Relaxed point defects in BeGeSb2 (I-42d)

Each is one defect in a periodic cell, named by the atoms that it adds and removes. Nearby atoms may have rearranged, and its site needn't be the most stable one. Unless it was free, the lattice is the bulk crystal's, which may come from another functional.

One Sb vacancy (Be12Ge12Sb23, charge -1), relaxed in r2SCAN+rVV10:
47
Lattice="2.9228 -8.7683 -5.872 2.9228 8.7683 -5.872 8.7683 -2.9228 5.872" pbc="T T T"
Be 5.905 -2.935 -8.765
Be 5.675 3.109 -8.622
Sb 7.409 -1.592 -7.385
Sb 4.509 -4.246 -7.268
Sb 4.411 1.564 -7.314
Be 8.752 -2.965 -5.89
Be 2.993 -2.917 -5.924
Ge 5.914 -0.062 -5.87
Ge 11.641 0.019 -5.9
Be 2.956 2.918 -5.872
Ge 5.543 -6.115 -5.578
Sb 7.423 -4.466 -4.478
Sb 4.231 -1.464 -4.39
Sb 10.042 -1.481 -4.42
Sb 7.489 1.479 -4.403
Sb 4.24 4.373 -4.393
Sb 13.348 -4.402 -4.35
Ge 5.514 -8.493 -3.21
Be 8.755 -5.833 -2.961
Ge 5.906 -2.932 -2.976
Be 8.783 0 -2.953
Ge 11.678 -2.922 -2.945
Be 3.005 0.038 -2.918
Ge 5.842 2.899 -2.899
Sb 7.256 -7.173 -1.568
Sb 10.241 -10.331 -1.485
Sb 10.23 -4.577 -1.474
Sb 4.437 -4.538 -1.461
Sb 1.542 -1.295 -1.472
Sb 7.32 -1.283 -1.465
Sb 10.26 1.288 -1.472
Sb 7.336 4.563 -1.476
Sb 4.351 1.344 -1.356
Be 11.496 5.632 -0.209
Be 5.902 -5.865 -0.028
Ge 8.805 -2.906 -0.003
Be 5.843 -0.025 -0.011
Ge 8.783 2.914 -0.003
Ge 2.981 -2.91 0.054
Sb 10.436 -7.311 1.394
Sb 7.14 -4.357 1.457
Sb 4.499 -1.354 1.549
Sb 10.428 -1.445 1.502
Sb 7.135 1.452 1.466
Ge 8.8 -5.832 2.921
Be 5.853 -2.892 2.927
Ge 8.83 0.083 2.956

One Sb vacancy (Be12Ge12Sb23, atomic moments summing to 0.6 μB), relaxed in r2SCAN+rVV10:
47
Lattice="2.9228 -8.7683 -5.872 2.9228 8.7683 -5.872 8.7683 -2.9228 5.872" pbc="T T T"
Be 5.89 -2.957 -8.767
Be 5.66 3.127 -8.619
Sb 7.374 -1.551 -7.427
Sb 4.4 1.572 -7.326
Sb 4.484 -4.29 -7.225
Be 2.975 -2.929 -5.911
Be 8.75 -2.935 -5.919
Ge 5.889 -0.044 -5.867
Ge 11.633 -0.001 -5.898
Be 2.948 2.921 -5.882
Ge 5.666 -6.101 -5.581
Sb 7.45 -4.43 -4.45
Sb 4.225 -1.475 -4.394
Sb 10.028 -1.48 -4.417
Sb 7.471 1.473 -4.391
Sb 4.226 4.367 -4.395
Sb 13.336 -4.419 -4.345
Ge 5.644 -8.496 -3.213
Be 8.776 -5.828 -2.954
Ge 5.894 -2.923 -2.959
Ge 11.673 -2.923 -2.95
Be 8.778 0.004 -2.952
Be 2.995 0.024 -2.927
Ge 5.834 2.917 -2.896
Sb 10.24 -10.336 -1.487
Sb 7.279 -7.136 -1.537
Sb 10.24 -4.572 -1.467
Sb 4.428 -4.535 -1.454
Sb 1.533 -1.297 -1.476
Sb 7.336 -1.29 -1.469
Sb 10.249 1.292 -1.475
Sb 7.331 4.568 -1.477
Sb 4.371 1.305 -1.371
Be 11.486 5.618 -0.206
Be 5.876 -5.861 -0.013
Ge 2.961 -2.914 0.049
Ge 8.804 -2.914 0.001
Be 5.878 -0.026 -0.016
Ge 8.775 2.914 -0.007
Sb 10.4 -7.307 1.399
Sb 7.129 -4.352 1.454
Sb 10.433 -1.451 1.491
Sb 4.524 -1.373 1.507
Sb 7.144 1.451 1.474
Ge 8.778 -5.824 2.925
Be 5.847 -2.887 2.936
Ge 8.83 0.061 2.944
